Relaxed structures: P41212 Ti5Si4(101) on I4/mmm Ba2HfS4(001)

1 cell of Ti5Si4(101) on 4 of Ba2HfS4(001), with [010] along [1-10]; the film is strained by +4.2% and +0.4% in the plane and −1.2% along its normal. The learned potential PET-MAD placed the film on the substrate, for up to three pairs of terminations. DFT then relaxed up to 6 Å on each side of the interface, with the rest of the substrate held and the rest of the film rigid, and the same atoms of each slab alone.

The interface (24 Ba, 12 Hf, 48 S, 32 Si and 40 Ti atoms), relaxed in r2SCAN+rVV10:
156
Lattice="4.9221 4.9221 0 -9.8442 9.8442 0 0 0 48" pbc="T T F"
S -0.003 4.919 7.195
S 4.919 4.919 7.195
S -4.925 9.841 7.195
S -0.003 9.841 7.195
Ba -2.458 2.459 7.614
Ba -7.38 7.381 7.614
Ba -2.458 7.381 7.614
Ba -7.38 12.303 7.614
Hf -4.921 4.92 9.714
Hf 0.001 4.92 9.714
Hf -9.843 9.842 9.714
Hf -4.921 9.842 9.714
S 0.004 2.459 9.754
S -2.46 4.919 9.754
S 2.462 4.919 9.754
S -4.918 7.381 9.754
S 0.004 7.381 9.754
S -7.382 9.841 9.754
S -2.46 9.841 9.754
S -4.918 12.303 9.754
Ba -2.461 2.461 11.988
Ba 2.461 2.461 11.988
Ba -7.383 7.383 11.988
Ba -2.461 7.383 11.988
S 0 0 12.307
S -4.922 4.922 12.307
S 0 4.922 12.307
S -4.922 9.844 12.307
S -2.461 2.461 15.062
S 2.461 2.461 15.062
S -7.383 7.383 15.062
S -2.461 7.383 15.062
Ba 0 0 15.381
Ba -4.922 4.922 15.381
Ba 0 4.922 15.381
Ba -4.922 9.844 15.381
Hf -2.461 2.461 17.619
S 0 2.461 17.619
Hf 2.461 2.461 17.619
S -2.461 4.922 17.619
S 2.461 4.922 17.619
Hf -7.383 7.383 17.619
S -4.922 7.383 17.619
Hf -2.461 7.383 17.619
S 0 7.383 17.619
S -7.383 9.844 17.619
S -2.461 9.844 17.619
S -4.922 12.305 17.619
Ba 0 0 19.857
Ba -4.922 4.922 19.857
Ba 0 4.922 19.857
Ba -4.922 9.844 19.857
S -2.461 2.461 20.175
S 2.461 2.461 20.175
S -7.383 7.383 20.175
S -2.461 7.383 20.175
S 0 0 22.931
S -4.922 4.922 22.931
S 0 4.922 22.931
S -4.922 9.844 22.931
Ba -2.461 2.461 23.25
Ba 2.461 2.461 23.25
Ba -7.383 7.383 23.25
Ba -2.461 7.383 23.25
Hf 0.006 0.005 25.302
Hf -4.927 9.871 25.299
Hf -0.005 4.942 25.383
S -2.459 4.996 25.394
S 0.012 2.45 25.482
S 2.484 4.985 25.533
S -0.058 7.372 25.457
Hf -0.021 9.851 25.542
S -4.882 7.434 25.563
S -4.918 12.317 25.625
S -2.518 9.871 25.67
S -7.379 9.827 25.796
Ba -2.54 2.702 27.375
Ba 2.325 2.635 27.548
Ba -2.381 7.212 27.796
Ba -7.064 7.327 27.83
S 0.119 9.655 28.07
S -0.098 4.779 28.333
S -4.468 9.435 29.347
S -4.662 13.006 29.253
Si 3.749 5.583 29.462
Ti 1.299 6.005 30.053
Si -6.457 10.531 30.095
Ti -0.333 2.989 30.226
Ti 0.143 8.856 30.612
Ti 3.075 3.234 30.678
Si -1.468 10.917 30.746
Ti -8.792 9.825 30.77
Ti -2.781 8.697 31.075
Ti -4.001 11.483 31.089
Si -4.079 6.344 31.446
Ti -5.659 8.408 31.369
Si -2.472 3.201 31.489
Ti -1.438 5.802 31.479
Si 0.949 4.443 31.89
Ti 3.543 5.762 32.051
Si 1.007 2.081 32.222
Ti -6.499 10.887 32.613
Si -5.165 13.339 32.555
Si -0.978 8.129 32.843
Si -7.711 8.354 32.82
Si -4.218 9.74 32.966
Ti 1.083 6.627 33.126
Ti -1.669 10.662 33.317
Ti -3.63 4.641 33.408
Ti -0.833 3.383 33.698
Ti 2.496 3.616 33.736
Ti -3.353 7.463 33.696
Si -1.217 5.984 34.099
Ti -9.086 10.274 34.281
Ti -4.325 11.855 34.366
Si 3.114 5.87 34.644
Ti -6.083 8.792 34.803
Si -6.73 11.38 35.108
Si -4.931 6.225 35.195
Si -3.368 9.56 35.192
Si 1.773 7.807 35.281
Ti -0.807 8.48 35.555
Si 1.162 2.883 35.696
Ti -2.647 5.279 36.025
Ti 0.65 5.437 36.09
Si -3.638 13.287 36.258
Ti 3.628 3.924 36.597
Ti -2.132 11.184 36.641
Ti -1.051 2.269 36.675
Ti -4.976 10.873 36.901
Ti -3.837 7.983 37.122
Ti -7.987 10.666 37.182
Si -6.402 8.625 37.446
Si -4.812 5.417 37.471
Si -1.21 6.84 37.542
Ti 1.288 8.031 37.752
Si -1.212 4.453 37.953
Si 2.333 5.699 38.13
Ti 1.063 3.319 38.279
Si -6.471 12.119 38.6
Si -0.176 0.735 38.675
Si -3.212 10.331 38.789
Ti -3.938 12.953 38.89
Ti -1.193 8.792 39.061
Ti -3.043 5.724 39.215
Ti -5.922 6.922 39.376
Ti -5.628 9.832 39.548
Ti 0.307 5.922 39.586
Ti -1.527 2.729 39.775
Si -3.647 8.145 39.802
Ti 3.025 4.299 40.159
Si 0.989 8.398 40.3
Ti -8.133 11.192 40.376
Si 0.656 3.671 40.825
Si -7.396 8.653 40.769
Si -5.635 12.043 40.796

The strained slab of P41212 Ti5Si4(101) alone (32 Si and 40 Ti atoms), relaxed in r2SCAN+rVV10:
72
Lattice="4.9221 4.9221 0 -9.8442 9.8442 0 0 0 25.6" pbc="T T F"
Si 3.944 5.268 7.091
Si -6.073 10.572 7.67
Ti 1.722 6.218 7.763
Ti -0.339 2.67 7.852
Ti 2.904 3.091 8.203
Si -1.416 10.832 8.169
Ti -8.56 9.906 8.391
Ti 0.18 8.756 8.548
Ti -2.712 8.643 8.697
Ti -3.836 11.464 8.773
Ti -5.693 8.386 8.945
Si -4.123 6.342 9.076
Si -2.37 3.242 9.243
Ti -1.452 5.836 9.185
Si 0.917 4.462 9.366
Ti 3.587 5.768 9.701
Si 1.027 2.076 9.889
Si -5.15 13.306 10.008
Ti -6.504 10.879 10.247
Si -7.676 8.368 10.456
Si -1.02 8.125 10.576
Si -4.203 9.717 10.553
Ti 1.082 6.608 10.739
Ti -1.638 10.7 10.865
Ti -3.642 4.643 11.063
Ti 2.526 3.62 11.327
Ti -3.37 7.456 11.335
Ti -0.77 3.39 11.365
Si -1.213 5.972 11.763
Ti -9.089 10.245 11.911
Ti -4.334 11.866 11.957
Si 3.122 5.854 12.279
Ti -6.076 8.797 12.448
Si -6.731 11.385 12.731
Si -4.93 6.218 12.826
Si -3.362 9.565 12.804
Si 1.774 7.799 12.913
Ti -0.806 8.473 13.187
Si 1.163 2.876 13.327
Ti -2.646 5.272 13.657
Ti 0.651 5.43 13.722
Si -3.637 13.279 13.89
Ti 3.63 3.916 14.229
Ti -1.05 2.261 14.307
Ti -2.131 11.177 14.273
Ti -4.974 10.866 14.533
Ti -3.836 7.976 14.754
Ti -7.986 10.659 14.814
Si -4.81 5.409 15.103
Si -6.401 8.617 15.078
Si -1.209 6.832 15.174
Ti 1.289 8.024 15.384
Si -1.211 4.445 15.585
Si 2.335 5.692 15.762
Ti 1.064 3.312 15.911
Si -6.469 12.112 16.232
Si -0.175 0.727 16.306
Si -3.211 10.323 16.421
Ti -3.937 12.946 16.522
Ti -1.191 8.785 16.693
Ti -3.042 5.716 16.847
Ti -5.921 6.914 17.008
Ti 0.308 5.914 17.217
Ti -5.627 9.824 17.18
Ti -1.526 2.722 17.407
Si -3.646 8.138 17.434
Ti 3.026 4.291 17.79
Si 0.99 8.391 17.932
Ti -8.132 11.184 18.007
Si -7.395 8.646 18.4
Si -5.634 12.035 18.428
Si 0.657 3.663 18.457

The interface (24 Ba, 12 Hf, 48 S, 32 Si and 40 Ti atoms), relaxed in r2SCAN+rVV10:
156
Lattice="4.9221 4.9221 0 -9.8442 9.8442 0 0 0 48" pbc="T T F"
S -0.003 4.919 7.057
S 4.919 4.919 7.057
S -4.925 9.841 7.057
S -0.003 9.841 7.057
Ba -2.458 2.459 7.476
Ba -7.38 7.381 7.476
Ba -2.458 7.381 7.476
Ba -7.38 12.303 7.476
S 0.004 2.459 9.617
Hf -4.921 4.92 9.576
S -2.46 4.919 9.616
Hf 0.001 4.92 9.576
S 2.462 4.919 9.616
S -4.918 7.381 9.617
S 0.004 7.381 9.617
Hf -9.843 9.842 9.576
S -7.382 9.841 9.616
Hf -4.921 9.842 9.576
S -2.46 9.841 9.616
S -4.918 12.303 9.617
Ba -2.461 2.461 11.851
Ba 2.461 2.461 11.851
Ba -7.383 7.383 11.851
Ba -2.461 7.383 11.851
S 0 0 12.169
S -4.922 4.922 12.169
S 0 4.922 12.169
S -4.922 9.844 12.169
S -2.461 2.461 14.925
S 2.461 2.461 14.925
S -7.383 7.383 14.925
S -2.461 7.383 14.925
Ba 0 0 15.243
Ba -4.922 4.922 15.243
Ba 0 4.922 15.243
Ba -4.922 9.844 15.243
Hf -2.461 2.461 17.481
S 0 2.461 17.481
Hf 2.461 2.461 17.481
S -2.461 4.922 17.481
S 2.461 4.922 17.481
Hf -7.383 7.383 17.481
S -4.922 7.383 17.481
Hf -2.461 7.383 17.481
S 0 7.383 17.481
S -7.383 9.844 17.481
S -2.461 9.844 17.481
S -4.922 12.305 17.481
Ba 0 0 19.719
Ba -4.922 4.922 19.719
Ba 0 4.922 19.719
Ba -4.922 9.844 19.719
S -2.461 2.461 20.038
S 2.461 2.461 20.038
S -7.383 7.383 20.038
S -2.461 7.383 20.038
S 0 0 22.793
S -4.922 4.922 22.793
S 0 4.922 22.793
S -4.922 9.844 22.793
Ba -2.461 2.461 23.112
Ba 2.461 2.461 23.112
Ba -7.383 7.383 23.112
Ba -2.461 7.383 23.112
Hf 0.001 0.024 25.133
Hf -4.937 4.939 25.246
S -2.458 9.847 25.152
S -4.94 7.401 25.297
S 0 2.431 25.44
S -2.481 4.927 25.353
Hf 0.005 4.929 25.436
S 0.015 7.408 25.373
Hf -4.909 9.877 25.398
S -4.996 12.374 25.49
S 2.523 4.999 25.582
S -7.429 9.928 25.627
Ba -2.396 12.201 27.297
Ba -2.444 7.378 27.446
Ba 2.226 7.605 27.765
S -4.453 9.785 27.841
Ba 2.214 2.659 27.888
S -0.065 4.825 27.871
S -0.223 9.873 28
Si -5.218 6.596 29.67
S -5.13 13.233 29.73
Si -6.817 9.959 29.754
Si -0.479 6.915 30.245
Ti -4.583 8.954 30.186
Ti -2.685 12.461 30.375
Si -0.755 2.158 30.677
Ti -1.281 9.258 30.715
Ti -2.948 6.155 30.984
Ti -8.943 9.983 31.095
Ti 2.955 4.828 31.223
Ti -0.073 4.662 31.373
Ti 1.774 7.673 31.367
Ti -5.793 11.825 31.637
Si 1.443 2.632 31.685
Si -3.303 10.567 31.926
Si -6.574 9.269 31.962
Ti -5.573 6.894 32.224
Si -3.216 8.191 32.367
Si -4.439 4.614 32.56
Ti -0.896 7.12 32.784
Si -2.033 4.611 32.977
Si 1.413 5.926 33.081
Si -5.226 14.201 33.146
Ti -3.141 12.668 33.337
Ti -0.921 2.029 33.381
Ti -7.875 10.742 33.638
Ti -1.705 9.696 33.849
Ti 2.268 3.705 33.909
Ti -4.958 9.475 33.947
Si -5.443 12.05 34.288
Ti -3.445 6.492 34.413
Ti 1.293 8.101 34.494
Si -6.002 7 34.827
Ti -0.454 5.034 34.997
Si -1.118 7.611 35.266
Si 0.698 2.447 35.372
Si 2.234 5.838 35.357
Si -7.364 8.95 35.458
Ti -5.013 14.542 35.724
Si -3.048 8.951 35.872
Ti -6.862 11.344 36.193
Ti -3.562 11.504 36.267
Si -2.935 4.582 36.448
Ti -1.427 2.469 36.831
Ti -0.574 10.013 36.774
Ti -5.256 8.341 36.851
Ti 0.658 7.096 37.085
Ti 1.772 4.193 37.307
Ti -2.346 6.895 37.392
Si 0.825 1.623 37.621
Si -0.804 4.83 37.641
Si -5.428 12.914 37.704
Ti -7.845 9.183 37.923
Si -5.425 10.533 38.123
Si -6.794 6.866 38.31
Ti -3.138 9.417 38.453
Si -0.805 8.377 38.757
Si -4.378 6.812 38.882
Si 2.39 6.586 39.024
Ti -3.196 4.276 39.062
Ti 4.412 5.018 39.217
Ti -7.26 11.826 39.368
Ti -0.258 3.078 39.465
Ti -0.076 6.059 39.663
Ti -3.912 12.034 39.749
Ti -5.751 8.823 39.948
Si 1.917 4.395 40.014
Ti -1.178 10.377 40.33
Ti -2.496 7.591 40.518
Si -8.164 9.59 40.463
Si -0.013 8.242 40.98
Si -3.575 9.812 41.002

The strained slab of P41212 Ti5Si4(101) alone (32 Si and 40 Ti atoms), relaxed in r2SCAN+rVV10:
72
Lattice="4.9221 4.9221 0 -9.8442 9.8442 0 0 0 25.6" pbc="T T F"
Si -5.109 6.407 7.095
Si -6.661 10.03 7.138
Si -0.43 6.801 7.645
Ti -7.272 7.552 7.616
Ti -4.56 8.794 7.786
Si -0.726 2.163 8.172
Ti -1.23 9.178 8.188
Ti -2.891 6.109 8.393
Ti -8.849 10.027 8.501
Ti 2.888 4.914 8.684
Ti 1.79 7.708 8.772
Ti -0.069 4.633 8.939
Si 1.47 2.614 9.145
Ti -5.784 11.773 9.099
Si -3.215 10.6 9.251
Si -6.549 9.263 9.374
Ti -5.532 6.916 9.686
Si -3.165 8.169 9.844
Si -4.422 4.626 10.015
Ti -0.858 7.12 10.234
Si -2.034 4.598 10.466
Si -5.218 14.194 10.504
Si 1.427 5.965 10.553
Ti -3.125 12.663 10.738
Ti -0.927 2.013 10.871
Ti -7.85 10.73 11.069
Ti 2.285 3.721 11.342
Ti -1.692 9.713 11.293
Ti -4.932 9.489 11.364
Si -5.422 12.063 11.716
Ti -3.439 6.501 11.887
Ti 1.297 8.112 11.957
Si -5.99 7.016 12.269
Ti -0.428 5.053 12.445
Si -1.099 7.621 12.706
Si 0.716 2.457 12.812
Si 2.253 5.849 12.797
Si -7.346 8.961 12.898
Ti -4.994 14.552 13.164
Si -3.029 8.962 13.313
Ti -6.843 11.355 13.634
Ti -3.543 11.514 13.707
Si -2.917 4.592 13.889
Ti -0.556 10.024 14.214
Ti -1.408 2.479 14.271
Ti -5.238 8.351 14.292
Ti 0.677 7.106 14.526
Ti 1.79 4.203 14.747
Ti -2.328 6.905 14.832
Si 0.843 1.633 15.062
Si -0.786 4.84 15.081
Si -5.41 12.924 15.144
Ti -7.827 9.193 15.363
Si -5.406 10.544 15.563
Si -6.776 6.876 15.751
Ti -3.12 9.427 15.893
Si -0.787 8.387 16.197
Si -4.36 6.823 16.322
Ti -3.177 4.287 16.502
Si 2.409 6.596 16.465
Ti 4.431 5.028 16.658
Ti -7.242 11.836 16.808
Ti -0.239 3.088 16.906
Ti -0.057 6.069 17.103
Ti -3.893 12.044 17.189
Ti -5.733 8.833 17.388
Si 1.936 4.405 17.455
Ti -1.16 10.387 17.77
Si -8.146 9.6 17.903
Ti -2.477 7.601 17.958
Si 0.005 8.252 18.421
Si -3.557 9.822 18.443

The interface (24 Ba, 12 Hf, 48 S, 32 Si and 40 Ti atoms), relaxed in r2SCAN+rVV10:
156
Lattice="4.9221 4.9221 0 -9.8442 9.8442 0 0 0 48" pbc="T T F"
S -0.003 4.919 6.852
S 4.919 4.919 6.852
S -4.925 9.841 6.852
S -0.003 9.841 6.852
Ba -2.458 2.459 7.27
Ba -7.38 7.381 7.27
Ba -2.458 7.381 7.27
Ba -7.38 12.303 7.27
S 0.004 2.459 9.411
Hf -4.921 4.92 9.37
S -2.46 4.919 9.411
Hf 0.001 4.92 9.37
S 2.462 4.919 9.411
S -4.918 7.381 9.411
S 0.004 7.381 9.411
Hf -9.843 9.842 9.37
S -7.382 9.841 9.411
Hf -4.921 9.842 9.37
S -2.46 9.841 9.411
S -4.918 12.303 9.411
Ba -2.461 2.461 11.645
Ba 2.461 2.461 11.645
Ba -7.383 7.383 11.645
Ba -2.461 7.383 11.645
S 0 0 11.964
S -4.922 4.922 11.964
S 0 4.922 11.964
S -4.922 9.844 11.964
S -2.461 2.461 14.719
S 2.461 2.461 14.719
S -7.383 7.383 14.719
S -2.461 7.383 14.719
Ba 0 0 15.038
Ba -4.922 4.922 15.038
Ba 0 4.922 15.038
Ba -4.922 9.844 15.038
Hf -2.461 2.461 17.276
S 0 2.461 17.276
Hf 2.461 2.461 17.276
S -2.461 4.922 17.276
S 2.461 4.922 17.276
Hf -7.383 7.383 17.276
S -4.922 7.383 17.276
Hf -2.461 7.383 17.276
S 0 7.383 17.276
S -7.383 9.844 17.276
S -2.461 9.844 17.276
S -4.922 12.305 17.276
Ba 0 0 19.514
Ba -4.922 4.922 19.514
Ba 0 4.922 19.514
Ba -4.922 9.844 19.514
S -2.461 2.461 19.832
S 2.461 2.461 19.832
S -7.383 7.383 19.832
S -2.461 7.383 19.832
S 0 0 22.588
S -4.922 4.922 22.588
S 0 4.922 22.588
S -4.922 9.844 22.588
Ba -2.461 2.461 22.907
Ba 2.461 2.461 22.907
Ba -7.383 7.383 22.907
Ba -2.461 7.383 22.907
Hf -4.893 9.829 24.92
S 2.491 4.889 25.036
Hf 0.074 4.935 25.065
S 0.078 7.376 25.131
S -2.379 4.942 25.247
S -4.863 7.416 25.239
S -4.859 12.236 25.172
Hf -4.912 14.75 25.21
S 0.009 2.464 25.272
Hf -4.864 4.903 25.269
S -2.475 9.781 25.267
S -7.317 9.855 25.252
Ba 2.46 2.545 27.34
Ba -7.286 7.356 27.259
Ba -2.202 7.276 27.515
Ba -2.357 2.554 27.606
S -5.069 14.488 27.622
S -0.008 9.849 27.686
S 0.331 5.127 27.912
S -5.512 9.954 28.939
Si 1.757 5.046 29.8
Si 0.454 2.053 29.928
Si -8.01 8.086 30.106
Ti -5.273 14.326 30.116
Si -3.011 8.459 30.426
Ti -7.263 10.539 30.526
Si -3.381 3.892 30.845
Ti -4.089 10.785 30.792
Ti -5.582 7.941 31.044
Ti -1.798 1.837 31.182
Ti 0.236 6.585 31.346
Ti -0.85 9.471 31.442
Ti -2.733 6.307 31.689
Ti 1.437 3.63 31.821
Si -1.206 4.299 31.867
Si -5.902 12.321 31.984
Si 0.537 1.113 32.069
Ti -8.269 8.653 32.476
Si -5.904 9.901 32.621
Si -2.225 11.283 32.636
Ti -3.574 8.844 32.912
Si -4.755 6.358 33.129
Si -1.242 7.701 33.231
Si 1.927 6.077 33.263
Ti -3.586 3.756 33.543
Ti 4.002 4.523 33.467
Ti -0.717 2.591 33.793
Ti -0.425 5.431 34.037
Ti -4.373 11.425 34.001
Ti -7.681 11.193 34.089
Si 1.723 3.935 34.458
Ti -6.151 8.194 34.591
Ti -1.402 9.852 34.627
Si -8.71 8.71 35.019
Ti -3.126 6.767 35.115
Si -3.804 9.333 35.413
Si -1.989 4.169 35.519
Si -0.452 7.561 35.504
Si -0.206 0.828 35.605
Ti 2.141 6.424 35.883
Si -5.734 10.671 36.021
Ti 0.302 3.223 36.35
Ti -6.257 13.223 36.409
Si -5.61 6.324 36.567
Ti -3.269 11.693 36.943
Ti -4.12 4.192 36.989
Ti -7.95 10.074 36.988
Ti -2.027 8.839 37.256
Ti -0.904 5.92 37.468
Ti -4.998 8.636 37.56
Si -3.465 6.559 37.747
Si -1.859 3.353 37.777
Si 1.734 4.789 37.867
Ti -0.692 1.058 38.072
Si 1.731 2.402 38.287
Si -4.579 13.495 38.435
Ti -5.812 11.122 38.608
Si -7.117 8.486 38.932
Ti -5.778 6.094 39.13
Si -3.431 10.082 39.067
Si -0.309 8.365 39.243
Ti 1.729 6.752 39.366
Ti -0.103 3.704 39.53
Ti -2.952 4.842 39.61
Ti -2.82 7.732 39.791
Ti 3.262 3.886 39.914
Ti -8.439 10.489 40.086
Si -0.765 6.138 40.176
Ti -3.899 12.105 40.439
Ti -5.331 9.184 40.539
Si -0.999 1.448 40.611
Si -6.235 11.459 41.179

The strained slab of P41212 Ti5Si4(101) alone (32 Si and 40 Ti atoms), relaxed in r2SCAN+rVV10:
72
Lattice="4.9221 4.9221 0 -9.8442 9.8442 0 0 0 25.6" pbc="T T F"
Si 0.568 1.797 7.141
Si -7.806 8.061 7.098
Si 2.131 5.02 7.249
Si -3.069 8.437 7.633
Ti -5.177 14.108 7.578
Ti -7.184 10.432 7.766
Si -3.338 3.835 8.174
Ti -3.832 10.823 8.172
Ti -1.619 1.861 8.45
Ti -5.552 7.742 8.356
Ti 0.382 6.486 8.58
Ti -0.832 9.355 8.73
Ti -2.647 6.289 8.909
Ti 1.472 3.519 9.057
Si -1.134 4.271 9.166
Si -5.821 12.201 9.263
Si 0.663 1.008 9.351
Ti -8.158 8.53 9.674
Si -5.769 9.79 9.82
Si -2.102 11.18 10.003
Ti -3.453 8.744 10.216
Si -4.631 6.235 10.424
Si 2.062 6.001 10.532
Si -1.132 7.595 10.507
Ti -3.484 3.668 10.849
Ti 4.129 4.415 10.768
Ti -0.586 2.514 11.062
Ti -0.294 5.346 11.329
Ti -4.29 11.327 11.28
Ti -7.55 11.09 11.357
Si 1.834 3.844 11.71
Ti -6.022 8.13 11.86
Ti -1.279 9.739 11.932
Si -8.577 8.629 12.261
Ti -2.999 6.682 12.395
Si -3.685 9.244 12.691
Si -1.869 4.08 12.797
Si -0.333 7.472 12.783
Si -0.087 0.739 12.884
Ti 2.261 6.334 13.161
Si -5.614 10.582 13.299
Ti 0.422 3.134 13.628
Ti -6.137 13.134 13.687
Si -5.49 6.234 13.845
Ti -3.149 11.604 14.221
Ti -4.001 4.102 14.268
Ti -7.831 9.985 14.267
Ti -1.907 8.749 14.535
Ti -0.784 5.831 14.747
Ti -4.879 8.547 14.839
Si -3.346 6.47 15.025
Si -1.739 3.264 15.055
Si 1.853 4.699 15.146
Ti -0.572 0.969 15.35
Si 1.851 2.313 15.566
Si -4.459 13.406 15.714
Ti -5.692 11.033 15.887
Si -6.997 8.396 16.21
Si -3.311 9.993 16.346
Ti -5.658 6.005 16.408
Si -0.19 8.276 16.521
Ti 1.848 6.662 16.645
Ti 0.017 3.615 16.808
Ti -2.833 4.753 16.889
Ti -2.7 7.643 17.07
Ti 3.382 3.796 17.192
Ti -8.32 10.4 17.364
Si -0.646 6.049 17.454
Ti -3.78 12.015 17.718
Ti -5.212 9.095 17.818
Si -0.88 1.359 17.889
Si -6.115 11.37 18.457
